Relaxed structures from a DFT study of the reaction O-H* + SiPh(OMe)3 → O-SiPh(OMe)2* + MeOH (first ligand exchange) on hydroxylated monoclinic HfO2(-111), with 2.3 terminal OH and 2.3 bridging OH per nm²

They can include metastable forms and reference structures, such as a clean host or a free molecule. Learned potentials proposed many of the starting structures, and made any amorphous part.

A slab (C8H22Hf36O80Si), relaxed in r2SCAN+rVV10 with the first 45 atoms held:
147
Lattice="11.8704 0 0 -4.9449 11.0328 0 0 0 30" pbc="T T F"
H 5.751 0.775 6.004
H 0.148 4.439 6
H 6.411 8.122 6.001
O 6.536 0.742 6.556
O 0.933 4.409 6.553
O 7.196 8.091 6.554
H 7.313 2.317 6.789
H 1.708 5.995 6.787
H -3.897 9.674 6.787
O 7.827 3.063 7.194
O 2.221 6.74 7.193
O -3.384 10.418 7.194
O 10.59 0.437 7.717
O 4.985 4.115 7.717
O -0.62 7.793 7.717
O 4.18 0.523 7.891
O -1.425 4.201 7.891
O 4.84 7.878 7.891
O 1.743 1.992 8.309
Hf 9.5 2.307 8.263
O 8.008 5.67 8.308
Hf 3.895 5.984 8.263
O 2.403 9.348 8.307
Hf -1.71 9.662 8.263
Hf 6.26 0.164 8.485
O 8.253 0.694 8.528
Hf 3.756 2.563 8.468
Hf 0.655 3.841 8.484
O 2.648 4.372 8.528
Hf -1.849 6.241 8.467
Hf 6.92 7.519 8.484
O -2.957 8.05 8.527
Hf 4.416 9.918 8.467
Hf 0.508 0.409 8.787
Hf 6.774 4.087 8.787
Hf 1.168 7.764 8.787
O 5.817 2.115 9.188
O 0.213 5.793 9.187
O 6.478 9.47 9.187
O -0.555 2.245 9.378
O 5.71 5.923 9.378
O 0.105 9.6 9.378
O 8.502 3.201 9.729
O 2.897 6.879 9.728
O -2.708 10.556 9.728
O 3.698 2.76 10.429
O -1.91 6.452 10.435
O 4.362 10.126 10.436
O 6.611 0.141 10.791
O 1.007 3.823 10.784
O 7.283 7.508 10.798
O 0.207 0.294 10.943
O 6.474 3.982 10.938
O 0.865 7.663 10.944
Hf 5.496 1.972 11.287
Hf -0.124 5.662 11.306
Hf 6.154 9.331 11.293
Hf -0.269 2.276 11.537
Hf 6.001 5.963 11.542
O 4.225 0.413 11.626
O -1.385 4.083 11.6
O 4.884 7.771 11.6
Hf 0.388 9.636 11.591
O 9.627 1.673 11.681
Hf 8.51 3.488 11.75
O 4.024 5.365 11.675
Hf 2.902 7.179 11.747
O -1.586 9.035 11.696
Hf -2.69 10.846 11.753
Hf 8.357 0.117 11.99
Hf 2.754 3.807 11.962
Hf -2.824 7.457 12.013
O 1.78 1.787 12.35
O 8.037 5.47 12.362
O 2.426 9.156 12.362
O 7.225 1.944 12.501
O 1.631 5.638 12.494
O -3.972 9.306 12.525
O 4.559 3.01 12.824
O -1.062 6.645 12.859
O 5.201 10.335 12.856
O -0.261 2.557 13.561
O 5.996 6.251 13.575
O 0.359 9.89 13.631
O 8.801 3.493 13.896
O 3.222 7.197 13.906
O 2.431 3.694 14.044
O -2.381 10.882 13.962
O -3.145 7.342 14.132
O 3.079 11.025 14.097
Hf 1.474 1.697 14.488
Hf 7.747 5.351 14.493
Hf 2.113 9.032 14.499
O 5.605 1.438 14.823
Hf 7.615 1.94 14.82
Hf 4.504 3.268 14.768
O 0.008 5.042 14.79
Hf 1.996 5.609 14.793
O 6.271 8.76 14.811
Hf -3.656 9.312 14.769
Hf 5.135 10.57 14.815
Hf -1.092 6.806 14.901
O 0.236 0.11 14.972
Hf -1.266 3.426 15.04
O 6.512 3.799 14.978
Hf 5.002 7.152 15.041
O 0.922 7.43 14.97
Hf -0.602 10.924 15.148
O 9.689 1.542 15.361
O 4.072 5.268 15.42
O 3.263 1.777 15.518
O 9.511 5.229 15.539
O -1.493 8.915 15.469
O 3.923 9.006 15.566
O 0.433 2.694 16.098
O 6.704 6.39 16.111
O 1.169 10.073 16.1
H 0.952 3.448 16.484
H 7.241 7.096 16.522
H 1.719 10.726 16.568
O 1.74 4.991 16.726
O -3.595 8.781 16.739
O 7.478 1.626 16.806
O -1.235 7.245 17.069
O -1.467 10.548 17.122
H 2.546 4.958 17.247
Si -2.013 8.826 17.188
H 6.697 1.906 17.289
H 3.196 1.454 17.718
H -0.562 5.413 17.686
C -1.212 6.203 18.06
C 3.282 0.472 18.177
H -2.22 5.822 18.23
H 2.368 0.243 18.721
H 4.124 0.439 18.87
H -0.799 6.584 18.99
C -2.045 8.803 19.081
H 7.702 8.525 19.212
H 0.081 9.069 19.33
C -3.245 8.625 19.774
C -0.873 8.937 19.837
C -3.278 8.586 21.166
C -0.896 8.898 21.225
H 7.648 8.451 21.681
H 0.026 9.003 21.787
C -2.103 8.723 21.894
H -2.126 8.694 22.977

A slab (C8H22Hf36O80Si), relaxed in r2SCAN+rVV10 with the first 45 atoms held:
147
Lattice="11.8704 0 0 -4.9449 11.0328 0 0 0 30" pbc="T T F"
H 5.751 0.775 6.004
H 0.148 4.439 6
H 6.411 8.122 6.001
O 6.536 0.742 6.556
O 0.933 4.409 6.553
O 7.196 8.091 6.554
H 7.313 2.317 6.789
H 1.708 5.995 6.787
H -3.897 9.674 6.787
O 7.827 3.063 7.194
O 2.221 6.74 7.193
O -3.384 10.418 7.194
O 10.59 0.437 7.717
O 4.985 4.115 7.717
O -0.62 7.793 7.717
O 4.18 0.523 7.891
O -1.425 4.201 7.891
O 4.84 7.878 7.891
O 1.743 1.992 8.309
Hf 9.5 2.307 8.263
O 8.008 5.67 8.308
Hf 3.895 5.984 8.263
O 2.403 9.348 8.307
Hf -1.71 9.662 8.263
Hf 6.26 0.164 8.485
O 8.253 0.694 8.528
Hf 3.756 2.563 8.468
Hf 0.655 3.841 8.484
O 2.648 4.372 8.528
Hf -1.849 6.241 8.467
Hf 6.92 7.519 8.484
O -2.957 8.05 8.527
Hf 4.416 9.918 8.467
Hf 0.508 0.409 8.787
Hf 6.774 4.087 8.787
Hf 1.168 7.764 8.787
O 5.817 2.116 9.188
O 0.213 5.793 9.187
O 6.478 9.47 9.187
O -0.556 2.245 9.378
O 5.71 5.923 9.378
O 0.104 9.6 9.378
O 8.502 3.201 9.728
O 2.897 6.879 9.728
O -2.708 10.556 9.728
O 3.696 2.76 10.431
O -1.911 6.447 10.436
O 4.362 10.12 10.435
O 6.608 0.142 10.789
O 1.007 3.823 10.786
O 7.283 7.506 10.799
O 0.208 0.293 10.942
O 6.473 3.982 10.937
O 0.865 7.662 10.944
Hf 5.493 1.974 11.289
Hf -0.124 5.662 11.306
Hf 6.155 9.329 11.293
Hf -0.268 2.275 11.536
Hf 6 5.962 11.542
O 4.223 0.414 11.627
O -1.383 4.082 11.607
O 4.884 7.772 11.606
Hf 0.387 9.635 11.59
O 9.626 1.672 11.672
Hf 8.511 3.486 11.748
O 4.022 5.367 11.672
Hf 2.901 7.181 11.749
O -1.588 9.034 11.692
Hf -2.69 10.846 11.753
Hf 8.357 0.116 11.981
Hf 2.756 3.808 11.966
Hf -2.825 7.456 12.013
O 1.778 1.789 12.353
O 8.037 5.466 12.365
O 2.424 9.158 12.363
O 7.226 1.943 12.496
O 1.631 5.639 12.497
O -3.973 9.305 12.525
O 4.56 3.021 12.828
O -1.062 6.647 12.86
O 5.207 10.343 12.853
O -0.275 2.534 13.565
O 5.992 6.242 13.576
O 0.351 9.883 13.627
O 8.801 3.478 13.894
O 3.217 7.2 13.91
O 2.427 3.691 14.048
O -2.389 10.88 13.963
O -3.15 7.338 14.13
O 3.092 11.031 14.083
Hf 1.475 1.695 14.491
Hf 7.742 5.347 14.493
Hf 2.101 9.04 14.507
O 5.599 1.43 14.777
Hf 7.592 1.93 14.807
Hf 4.504 3.263 14.778
O 0.005 5.041 14.787
Hf 1.995 5.609 14.793
O 6.263 8.763 14.799
Hf -3.66 9.311 14.766
Hf 5.134 10.573 14.812
Hf -1.095 6.807 14.901
O 0.229 0.111 14.982
Hf -1.268 3.427 15.035
O 6.517 3.791 14.994
Hf 4.998 7.152 15.037
O 0.919 7.429 14.974
Hf -0.603 10.919 15.153
O 9.667 1.56 15.431
O 4.07 5.269 15.418
O 3.264 1.772 15.52
O 9.506 5.225 15.538
O -1.506 8.912 15.465
O 3.922 9.017 15.566
O 0.431 2.696 16.098
O 6.703 6.394 16.105
O 1.155 10.08 16.089
H 0.951 3.451 16.482
H 7.241 7.102 16.515
H 1.664 10.806 16.526
O 1.738 4.99 16.726
O -3.607 8.775 16.734
O 7.326 1.388 16.754
O -1.242 7.245 17.069
O -1.479 10.539 17.122
H 2.545 4.952 17.247
Si -2.026 8.825 17.189
H 8.127 1.364 17.283
H 3.185 1.445 17.72
H -0.506 5.446 17.707
C -1.21 6.201 18.056
C 3.298 0.467 18.181
H -2.206 5.772 18.18
H 2.407 0.228 18.759
H 4.168 0.451 18.837
H -0.858 6.596 19.006
C -2.073 8.793 19.082
H 7.68 8.471 19.19
H 0.044 9.1 19.353
C -3.276 8.585 19.762
C -0.911 8.944 19.85
C -3.321 8.533 21.153
C -0.946 8.892 21.237
H 7.604 8.373 21.657
H -0.032 9.011 21.809
C -2.157 8.686 21.893
H -2.189 8.647 22.975

A slab (C8H22Hf36O80Si), relaxed in r2SCAN+rVV10 with the first 45 atoms held:
147
Lattice="11.8704 0 0 -4.9449 11.0328 0 0 0 30" pbc="T T F"
H 5.751 0.775 6.004
H 0.148 4.439 6
H 6.411 8.122 6.001
O 6.536 0.742 6.556
O 0.933 4.409 6.553
O 7.196 8.091 6.554
H 7.313 2.317 6.789
H 1.708 5.995 6.787
H -3.897 9.674 6.787
O 7.827 3.063 7.194
O 2.221 6.74 7.193
O -3.384 10.418 7.194
O 10.59 0.437 7.717
O 4.985 4.115 7.717
O -0.62 7.793 7.717
O 4.18 0.523 7.891
O -1.425 4.201 7.891
O 4.84 7.878 7.891
O 1.743 1.992 8.309
Hf 9.5 2.307 8.263
O 8.008 5.67 8.308
Hf 3.895 5.984 8.263
O 2.403 9.348 8.307
Hf -1.71 9.662 8.263
Hf 6.26 0.164 8.485
O 8.253 0.694 8.528
Hf 3.756 2.563 8.468
Hf 0.655 3.841 8.484
O 2.648 4.372 8.528
Hf -1.849 6.241 8.467
Hf 6.92 7.519 8.484
O -2.957 8.05 8.527
Hf 4.416 9.918 8.467
Hf 0.508 0.409 8.787
Hf 6.774 4.087 8.787
Hf 1.168 7.764 8.787
O 5.817 2.115 9.188
O 0.213 5.793 9.187
O 6.478 9.47 9.187
O -0.555 2.245 9.378
O 5.71 5.923 9.378
O 0.105 9.6 9.378
O 8.502 3.201 9.729
O 2.897 6.879 9.728
O -2.708 10.556 9.728
O 3.697 2.76 10.43
O -1.911 6.448 10.436
O 4.362 10.121 10.435
O 6.608 0.142 10.789
O 1.007 3.823 10.786
O 7.283 7.506 10.799
O 0.208 0.293 10.942
O 6.473 3.981 10.937
O 0.865 7.663 10.944
Hf 5.493 1.974 11.289
Hf -0.124 5.663 11.306
Hf 6.155 9.33 11.293
Hf -0.267 2.275 11.536
Hf 6 5.962 11.542
O 4.224 0.414 11.628
O -1.383 4.082 11.608
O 4.885 7.772 11.605
Hf 0.388 9.635 11.591
O 9.626 1.672 11.671
Hf 8.512 3.486 11.749
O 4.022 5.368 11.672
Hf 2.902 7.182 11.748
O -1.588 9.034 11.692
Hf -2.689 10.846 11.753
Hf 8.358 0.116 11.981
Hf 2.756 3.809 11.965
Hf -2.824 7.456 12.014
O 1.778 1.788 12.352
O 8.037 5.466 12.366
O 2.424 9.159 12.363
O 7.226 1.942 12.496
O 1.631 5.639 12.498
O -3.973 9.304 12.526
O 4.561 3.021 12.827
O -1.062 6.647 12.859
O 5.207 10.342 12.854
O -0.275 2.531 13.565
O 5.992 6.243 13.576
O 0.351 9.883 13.627
O 8.8 3.475 13.894
O 3.217 7.202 13.91
O 2.427 3.691 14.047
O -2.389 10.88 13.964
O -3.148 7.339 14.132
O 3.092 11.03 14.084
Hf 1.475 1.695 14.49
Hf 7.741 5.347 14.494
Hf 2.101 9.04 14.507
O 5.599 1.43 14.776
Hf 7.59 1.929 14.807
Hf 4.503 3.265 14.777
O 0.004 5.04 14.784
Hf 1.994 5.611 14.791
O 6.264 8.763 14.801
Hf -3.66 9.31 14.769
Hf 5.134 10.573 14.813
Hf -1.096 6.804 14.9
O 0.23 0.11 14.985
Hf -1.268 3.425 15.034
O 6.517 3.791 14.994
Hf 4.998 7.154 15.038
O 0.919 7.428 14.973
Hf -0.603 10.921 15.153
O 9.668 1.558 15.432
O 4.07 5.27 15.416
O 3.265 1.775 15.518
O 9.506 5.222 15.536
O -1.501 8.911 15.468
O 3.923 9.017 15.567
O 0.432 2.696 16.097
O 6.703 6.395 16.106
O 1.152 10.08 16.091
H 0.951 3.453 16.479
H 7.242 7.102 16.514
H 1.662 10.807 16.528
O 1.736 4.986 16.724
O -3.604 8.77 16.739
O 7.326 1.387 16.755
O -1.245 7.237 17.064
O -1.496 10.547 17.116
H 2.54 4.947 17.25
Si -2.021 8.824 17.185
H 8.129 1.362 17.282
H 3.083 1.444 17.702
H -0.513 5.433 17.698
C -1.209 6.194 18.052
C 3.229 0.473 18.167
H -2.206 5.772 18.187
H 2.342 0.198 18.736
H 4.091 0.494 18.834
H -0.844 6.589 18.998
C -2.034 8.79 19.077
H 7.734 8.393 19.232
H 0.078 9.165 19.301
C -3.212 8.532 19.782
C -0.858 8.97 19.819
C -3.22 8.46 21.173
C -0.857 8.899 21.206
H 7.724 8.261 21.699
H 0.066 9.041 21.756
C -2.043 8.642 21.888
H -2.047 8.586 22.97
